Relaxed structures from a DFT study of interstitial La at the 30° Shockley partial in Si (Fd-3m)

They can include metastable forms and reference structures, such as a clean host or a free molecule. Learned potentials proposed many of the starting structures, and made any amorphous part.

The defect in the perfect supercell (LaSi576, charge +1), relaxed in r2SCAN:
577
Lattice="20.0042 -18.8602 0 20.0042 18.8602 0 0 0 15.3993" pbc="T T T"
Si 20.005 -16.494 0.003
Si 22.227 -15.716 0.002
Si 22.227 -13.358 0.002
Si 15.562 -13.338 0.003
Si 17.787 -12.561 0.001
Si 24.449 -12.578 0.001
Si 11.111 -10.203 0.001
Si 17.785 -10.206 0.001
Si 24.445 -10.219 0.003
Si 13.336 -9.422 0.001
Si 20.01 -9.426 0
Si 26.667 -9.444 0.001
Si 13.336 -7.068 0.001
Si 20.011 -7.071 0
Si 8.886 -6.285 0.001
Si 15.561 -6.287 0.001
Si 22.234 -6.285 0
Si 28.907 -6.294 0.002
Si 8.886 -3.93 0.001
Si 15.561 -3.932 0
Si 22.233 -3.928 0
Si 35.553 -3.913 0.007
Si 4.437 -3.144 0
Si 11.111 -3.149 0.001
Si 17.785 -3.149 0.001
Si 24.455 -3.138 0.002
Si 31.105 -3.121 0.02
Si 4.438 -0.789 0.001
Si 11.111 -0.794 0.001
Si 17.785 -0.794 0
Si 24.45 -0.781 0.001
Si 37.791 -0.767 0.005
Si 31.11 -0.737 0.012
Si 0.006 0.006 0.005
Si 6.662 -0.008 0.001
Si 13.335 -0.014 0.001
Si 20.006 -0.004 0
Si 26.669 0.012 0.007
Si 33.34 0.056 0.025
Si 6.66 2.346 0.001
Si 13.336 2.341 0.002
Si 20.005 2.353 0
Si 26.67 2.369 0.002
Si 33.341 2.406 0.015
Si 8.884 3.124 0.001
Si 15.562 3.115 0.004
Si 22.226 3.143 0.001
Si 28.886 3.173 0.012
Si 35.571 3.169 0.004
Si 8.88 5.478 0.001
Si 15.567 5.466 0.012
Si 22.226 5.5 0.001
Si 28.889 5.525 0.005
Si 11.107 6.245 0.01
Si 17.781 6.273 0.002
Si 24.446 6.29 0.001
Si 31.114 6.303 0.003
Si 11.105 8.596 0.016
Si 17.783 8.631 0.007
Si 24.446 8.647 0.001
Si 13.343 9.359 0.016
Si 20.002 9.424 0.002
Si 26.667 9.437 0.001
Si 13.359 11.731 0.031
Si 19.997 11.781 0.003
Si 26.666 11.792 0.001
Si 22.219 12.572 0
Si 22.218 14.929 0.002
Si 17.779 15.731 -0.001
Si 18.894 -15.709 1.927
Si 18.894 -13.352 1.926
Si 25.558 -13.365 1.926
Si 14.447 -12.56 1.928
Si 21.117 -12.571 1.926
Si 14.448 -10.205 1.927
Si 21.115 -10.215 1.927
Si 27.778 -10.228 1.925
Si 9.998 -9.421 1.926
Si 16.672 -9.425 1.926
Si 23.337 -9.432 1.927
Si 9.998 -7.067 1.926
Si 16.674 -7.07 1.925
Si 23.345 -7.074 1.924
Si 30.008 -7.093 1.926
Si 12.223 -6.286 1.926
Si 18.899 -6.289 1.924
Si 25.57 -6.289 1.923
Si 32.222 -6.291 1.921
Si 5.549 -3.927 1.925
Si 12.223 -3.931 1.926
Si 18.899 -3.935 1.924
Si 25.569 -3.93 1.922
Si 32.237 -3.931 1.923
Si 7.773 -3.145 1.925
Si 14.448 -3.15 1.926
Si 21.121 -3.145 1.925
Si 27.792 -3.138 1.923
Si 34.448 -3.12 1.932
Si 1.112 -0.782 1.929
Si 7.775 -0.79 1.926
Si 14.448 -0.795 1.925
Si 21.118 -0.788 1.925
Si 27.782 -0.777 1.929
Si 34.454 -0.758 1.933
Si 3.334 0 1.928
Si 9.999 -0.01 1.926
Si 16.673 -0.015 1.926
Si 23.338 0.001 1.926
Si 29.989 0.042 1.95
Si 36.679 0.014 1.929
Si 9.999 2.345 1.926
Si 16.674 2.339 1.929
Si 3.332 2.357 1.927
Si 23.338 2.359 1.925
Si 29.997 2.392 1.937
Si 36.675 2.371 1.927
Si 5.555 3.138 1.926
Si 12.225 3.122 1.928
Si 18.893 3.136 1.926
Si 25.558 3.15 1.927
Si 32.221 3.173 1.936
Si 12.228 5.475 1.932
Si 18.894 5.493 1.927
Si 25.558 5.508 1.926
Si 32.225 5.525 1.93
Si 14.455 6.245 1.938
Si 7.777 6.275 1.925
Si 21.113 6.284 1.925
Si 27.778 6.302 1.929
Si 21.114 8.642 1.927
Si 27.779 8.657 1.927
Si 9.998 9.405 1.93
Si 16.668 9.422 1.927
Si 23.334 9.432 1.925
Si 16.66 11.786 1.926
Si 23.331 11.788 1.926
Si 18.883 12.575 1.923
Si 25.552 12.578 1.924
Si 18.884 14.935 1.927
Si 21.109 15.72 1.925
Si 14.465 8.593 1.953
Si 26.671 -9.436 3.85
Si 20.009 -7.074 3.85
Si 26.675 -7.079 3.849
Si 8.884 -6.282 3.85
Si 22.233 -6.288 3.849
Si 28.897 -6.292 3.847
Si 15.562 -3.934 3.85
Si 22.233 -3.931 3.849
Si 28.898 -3.933 3.847
Si 17.787 -3.155 3.849
Si 24.455 -3.143 3.849
Si 31.114 -3.135 3.848
Si 17.787 -0.802 3.847
Si 31.114 -0.774 3.85
Si 20.005 -0.005 3.849
Si 20.006 2.352 3.849
Si 22.225 3.143 3.849
Si 8.89 5.491 3.85
Si 22.226 5.501 3.849
Si 17.78 6.281 3.85
Si 24.445 6.292 3.849
Si 24.447 8.649 3.849
Si 13.338 9.413 3.849
Si 26.665 9.444 3.848
Si 13.338 11.774 3.848
Si 19.996 11.787 3.85
Si 26.664 11.797 3.85
Si 15.551 12.577 3.85
Si 22.219 12.576 3.85
Si 20.004 -18.855 3.852
Si 20.003 -16.498 3.852
Si 22.226 -15.716 3.851
Si 22.226 -13.359 3.851
Si 15.558 -13.35 3.851
Si 17.782 -12.568 3.851
Si 24.449 -12.576 3.85
Si 11.11 -10.202 3.852
Si 17.782 -10.212 3.851
Si 24.448 -10.219 3.851
Si 13.335 -9.423 3.851
Si 20.005 -9.43 3.851
Si 13.336 -7.069 3.851
Si 15.561 -6.288 3.85
Si 8.885 -3.928 3.85
Si 35.56 -3.924 3.852
Si 4.438 -3.142 3.85
Si 11.11 -3.147 3.85
Si 4.443 -0.786 3.852
Si 11.112 -0.793 3.85
Si 24.448 -0.785 3.852
Si 37.785 -0.778 3.853
Si 6.666 -0.003 3.851
Si 13.336 -0.014 3.851
Si 26.667 0.003 3.851
Si 33.334 0.015 3.854
Si 13.338 2.341 3.852
Si 6.666 2.353 3.851
Si 26.671 2.363 3.85
Si 33.337 2.373 3.852
Si 8.889 3.134 3.85
Si 15.563 3.119 3.855
Si 28.887 3.166 3.858
Si 35.561 3.154 3.851
Si 15.565 5.473 3.858
Si 28.889 5.521 3.855
Si 11.114 6.272 3.85
Si 31.112 6.304 3.854
Si 11.116 8.629 3.852
Si 17.784 8.642 3.85
Si 20.004 9.429 3.852
Si 22.219 14.932 3.851
Si 17.777 15.724 3.853
Si 18.892 -15.712 5.776
Si 18.892 -13.355 5.775
Si 25.56 -13.363 5.775
Si 14.446 -12.565 5.775
Si 21.116 -12.573 5.775
Si 14.446 -10.209 5.775
Si 21.116 -10.216 5.775
Si 27.783 -10.224 5.774
Si 9.997 -9.418 5.774
Si 16.67 -9.427 5.775
Si 23.339 -9.432 5.775
Si 9.998 -7.064 5.775
Si 16.673 -7.072 5.775
Si 23.342 -7.075 5.775
Si 30.007 -7.084 5.772
Si 12.223 -6.285 5.775
Si 18.898 -6.29 5.775
Si 25.565 -6.289 5.774
Si 32.225 -6.291 5.775
Si 5.548 -3.927 5.776
Si 12.223 -3.931 5.774
Si 18.899 -3.935 5.775
Si 25.564 -3.931 5.775
Si 32.229 -3.929 5.777
Si 14.449 -3.152 5.774
Si 7.773 -3.144 5.775
Si 21.121 -3.146 5.774
Si 27.785 -3.141 5.771
Si 34.446 -3.132 5.775
Si 1.109 -0.783 5.776
Si 7.777 -0.789 5.775
Si 14.45 -0.798 5.773
Si 21.114 -0.789 5.774
Si 27.783 -0.782 5.774
Si 34.448 -0.774 5.775
Si 3.332 0.001 5.776
Si 10.001 -0.007 5.775
Si 16.676 -0.025 5.771
Si 23.333 0.001 5.773
Si 30.005 0.005 5.774
Si 36.672 0.009 5.776
Si 10.001 2.349 5.774
Si 16.681 2.325 5.768
Si 3.332 2.357 5.775
Si 23.336 2.359 5.773
Si 30.004 2.368 5.775
Si 36.672 2.367 5.776
Si 5.555 3.14 5.775
Si 12.225 3.128 5.774
Si 18.894 3.136 5.773
Si 25.555 3.149 5.772
Si 32.225 3.158 5.775
Si 12.226 5.485 5.773
Si 18.895 5.496 5.772
Si 25.557 5.508 5.773
Si 32.226 5.515 5.775
Si 7.779 6.278 5.774
Si 14.448 6.271 5.773
Si 21.115 6.285 5.774
Si 27.772 6.314 5.769
Si 14.447 8.634 5.771
Si 21.118 8.643 5.774
Si 27.776 8.665 5.772
Si 10.002 9.418 5.773
Si 16.668 9.425 5.774
Si 23.337 9.433 5.775
Si 16.668 11.784 5.771
Si 23.329 11.79 5.776
Si 18.887 12.575 5.776
Si 25.552 12.578 5.776
Si 18.887 14.933 5.777
Si 21.11 15.72 5.777
Si 20.004 -18.856 7.7
Si 20.003 -16.498 7.7
Si 22.226 -15.716 7.7
Si 22.226 -13.359 7.7
Si 15.558 -13.349 7.7
Si 17.782 -12.568 7.7
Si 24.449 -12.577 7.699
Si 11.11 -10.2 7.698
Si 17.782 -10.212 7.7
Si 24.448 -10.22 7.699
Si 13.335 -9.422 7.699
Si 20.005 -9.43 7.699
Si 26.671 -9.438 7.699
Si 13.336 -7.067 7.699
Si 20.01 -7.074 7.701
Si 26.673 -7.08 7.701
Si 8.885 -6.284 7.7
Si 15.561 -6.287 7.699
Si 22.234 -6.287 7.701
Si 28.895 -6.293 7.694
Si 8.886 -3.929 7.7
Si 15.561 -3.932 7.7
Si 22.233 -3.93 7.701
Si 28.89 -3.935 7.7
Si 35.561 -3.923 7.696
Si 17.786 -3.152 7.7
Si 4.436 -3.143 7.702
Si 11.111 -3.149 7.699
Si 24.455 -3.14 7.699
Si 31.104 -3.141 7.702
Si 4.442 -0.786 7.7
Si 11.111 -0.795 7.699
Si 17.785 -0.798 7.699
Si 24.445 -0.783 7.696
Si 31.115 -0.772 7.702
Si 37.784 -0.778 7.7
Si 6.665 -0.004 7.7
Si 13.336 -0.016 7.697
Si 20.004 -0.005 7.699
Si 26.664 0.008 7.693
Si 33.335 0.017 7.696
Si 13.338 2.337 7.695
Si 6.665 2.353 7.699
Si 20.006 2.353 7.698
Si 26.668 2.368 7.696
Si 33.337 2.375 7.699
Si 8.889 3.133 7.699
Si 15.568 3.102 7.685
Si 22.226 3.143 7.699
Si 28.879 3.186 7.678
Si 35.562 3.154 7.7
Si 15.575 5.45 7.673
Si 8.889 5.49 7.699
Si 22.226 5.5 7.699
Si 28.885 5.535 7.687
Si 11.114 6.268 7.697
Si 17.782 6.276 7.697
Si 24.446 6.291 7.698
Si 31.112 6.307 7.695
Si 11.114 8.626 7.693
Si 17.787 8.638 7.694
Si 24.447 8.648 7.699
Si 13.336 9.41 7.698
Si 20.006 9.426 7.697
Si 26.666 9.44 7.7
Si 13.346 11.778 7.7
Si 19.994 11.784 7.701
Si 26.665 11.795 7.7
Si 15.557 12.579 7.697
Si 22.217 12.574 7.703
Si 22.216 14.931 7.703
Si 17.777 15.725 7.702
Si 18.895 -15.709 9.625
Si 18.894 -13.352 9.625
Si 25.557 -13.366 9.624
Si 14.449 -12.556 9.622
Si 21.117 -12.571 9.624
Si 14.448 -10.202 9.623
Si 21.116 -10.214 9.624
Si 27.775 -10.23 9.625
Si 9.998 -9.422 9.624
Si 16.673 -9.423 9.624
Si 23.338 -9.43 9.623
Si 9.998 -7.067 9.624
Si 16.674 -7.069 9.624
Si 23.345 -7.073 9.627
Si 29.999 -7.101 9.617
Si 12.223 -6.286 9.624
Si 18.898 -6.287 9.625
Si 25.571 -6.285 9.627
Si 32.219 -6.312 9.639
Si 5.549 -3.929 9.625
Si 12.223 -3.931 9.624
Si 18.898 -3.933 9.625
Si 25.565 -3.926 9.628
Si 32.237 -3.915 9.641
Si 7.773 -3.147 9.625
Si 14.448 -3.15 9.624
Si 21.119 -3.144 9.624
Si 27.788 -3.129 9.619
Si 34.452 -3.115 9.618
Si 1.11 -0.785 9.623
Si 7.774 -0.792 9.624
Si 14.448 -0.795 9.624
Si 21.116 -0.787 9.623
Si 27.776 -0.766 9.618
Si 34.452 -0.752 9.622
Si 3.332 -0.001 9.624
Si 9.998 -0.013 9.623
Si 16.673 -0.015 9.623
Si 23.337 0.003 9.623
Si 36.679 0.014 9.626
Si 29.967 0.093 9.566
Si 9.997 2.34 9.622
Si 16.675 2.339 9.621
Si 3.331 2.356 9.624
Si 23.337 2.36 9.623
Si 29.988 2.43 9.597
Si 36.675 2.373 9.626
Si 5.554 3.137 9.624
Si 12.223 3.115 9.62
Si 18.893 3.134 9.623
Si 25.557 3.152 9.622
Si 32.223 3.179 9.614
Si 12.226 5.467 9.614
Si 18.895 5.491 9.622
Si 25.558 5.509 9.623
Si 32.227 5.53 9.62
Si 14.466 6.2 9.592
Si 7.776 6.272 9.624
Si 21.114 6.283 9.624
Si 27.777 6.302 9.621
Si 14.488 8.534 9.554
Si 21.115 8.641 9.623
Si 27.779 8.657 9.624
Si 9.998 9.397 9.618
Si 16.672 9.411 9.621
Si 23.335 9.43 9.624
Si 16.657 11.777 9.617
Si 23.332 11.787 9.625
Si 18.882 12.57 9.631
Si 25.553 12.576 9.625
Si 18.878 14.93 9.629
Si 21.105 15.718 9.63
Si 31.048 -2.922 11.447
Si 13.412 11.503 11.414
Si 20.002 -16.498 11.55
Si 22.226 -15.717 11.549
Si 22.227 -13.358 11.549
Si 15.565 -13.331 11.548
Si 17.789 -12.557 11.549
Si 24.451 -12.576 11.549
Si 11.111 -10.203 11.55
Si 17.786 -10.204 11.549
Si 24.448 -10.215 11.546
Si 13.336 -9.423 11.55
Si 20.01 -9.424 11.55
Si 13.336 -7.068 11.55
Si 20.01 -7.07 11.55
Si 8.886 -6.285 11.55
Si 15.561 -6.287 11.55
Si 22.233 -6.284 11.55
Si 28.916 -6.284 11.542
Si 8.886 -3.93 11.55
Si 15.561 -3.932 11.549
Si 22.231 -3.928 11.549
Si 11.111 -3.149 11.549
Si 17.785 -3.149 11.549
Si 11.111 -0.794 11.549
Si 17.785 -0.795 11.549
Si 24.448 -0.78 11.548
Si 31.088 -0.594 11.508
Si 0.001 0 11.547
Si 6.661 -0.012 11.549
Si 13.335 -0.013 11.549
Si 20.005 -0.004 11.549
Si 26.666 0.014 11.545
Si 33.352 0.075 11.533
Si 6.657 2.342 11.549
Si 13.336 2.341 11.549
Si 20.005 2.353 11.549
Si 26.669 2.371 11.547
Si 33.346 2.421 11.541
Si 8.881 3.116 11.548
Si 15.562 3.116 11.547
Si 22.226 3.143 11.549
Si 28.886 3.171 11.544
Si 35.576 3.178 11.549
Si 8.873 5.467 11.549
Si 15.566 5.468 11.543
Si 22.225 5.5 11.549
Si 28.889 5.524 11.548
Si 11.099 6.225 11.541
Si 17.782 6.271 11.547
Si 24.446 6.29 11.549
Si 31.115 6.302 11.549
Si 11.088 8.571 11.534
Si 17.785 8.629 11.545
Si 24.446 8.647 11.55
Si 13.364 9.19 11.498
Si 20.003 9.423 11.549
Si 26.667 9.437 11.55
Si 26.666 11.792 11.55
Si 26.672 -9.437 11.55
Si 26.68 -7.072 11.558
Si 28.898 -3.91 11.559
Si 35.534 -3.921 11.552
Si 4.437 -3.146 11.55
Si 24.452 -3.137 11.55
Si 4.438 -0.791 11.55
Si 37.783 -0.776 11.551
Si 19.999 11.78 11.55
Si 15.543 12.548 11.567
Si 22.22 12.572 11.55
Si 22.218 14.928 11.551
Si 17.774 15.717 11.565
La 32.42 -5.101 12.994
Si 18.916 -15.681 13.476
Si 25.544 -13.384 13.475
Si 18.907 -13.332 13.475
Si 14.449 -12.559 13.476
Si 21.128 -12.559 13.475
Si 27.741 -10.271 13.475
Si 14.449 -10.204 13.475
Si 21.124 -10.206 13.474
Si 9.999 -9.422 13.475
Si 16.673 -9.424 13.475
Si 23.346 -9.425 13.475
Si 29.962 -7.155 13.472
Si 9.999 -7.067 13.475
Si 16.673 -7.069 13.475
Si 23.346 -7.069 13.474
Si 12.223 -6.286 13.475
Si 18.898 -6.287 13.475
Si 25.569 -6.281 13.478
Si 5.549 -3.93 13.475
Si 12.223 -3.931 13.475
Si 18.898 -3.931 13.475
Si 25.564 -3.923 13.474
Si 7.774 -3.147 13.475
Si 14.448 -3.149 13.475
Si 21.12 -3.143 13.475
Si 27.782 -3.12 13.479
Si 34.547 -2.962 13.486
Si 32.224 -2.239 13.47
Si 1.104 -0.788 13.476
Si 7.774 -0.792 13.475
Si 14.448 -0.794 13.474
Si 21.118 -0.787 13.474
Si 27.776 -0.758 13.474
Si 34.494 -0.624 13.479
Si 3.326 -0.007 13.475
Si 9.998 -0.012 13.475
Si 16.673 -0.014 13.474
Si 23.338 0.003 13.475
Si 29.982 0.061 13.488
Si 36.736 0.081 13.477
Si 3.323 2.348 13.475
Si 9.997 2.342 13.475
Si 16.674 2.34 13.475
Si 23.338 2.36 13.475
Si 29.992 2.409 13.482
Si 36.702 2.421 13.476
Si 5.545 3.124 13.475
Si 12.223 3.121 13.475
Si 18.893 3.135 13.474
Si 25.559 3.15 13.475
Si 32.226 3.17 13.479
Si 12.222 5.474 13.477
Si 18.893 5.493 13.475
Si 25.558 5.508 13.475
Si 32.228 5.524 13.476
Si 7.759 6.243 13.475
Si 14.459 6.226 13.482
Si 21.113 6.283 13.475
Si 27.778 6.301 13.475
Si 14.47 8.573 13.489
Si 21.113 8.64 13.475
Si 27.779 8.656 13.475
Si 9.977 9.34 13.476
Si 16.674 9.398 13.474
Si 23.334 9.43 13.475
Si 12.235 10.89 13.461
Si 16.673 11.761 13.48
Si 23.332 11.787 13.475
Si 18.889 12.567 13.475
Si 25.554 12.575 13.475
Si 18.886 14.924 13.482
Si 21.108 15.716 13.475
Si 26.679 -7.084 15.395
Si 28.896 -3.933 15.388
Si 15.557 12.578 15.385
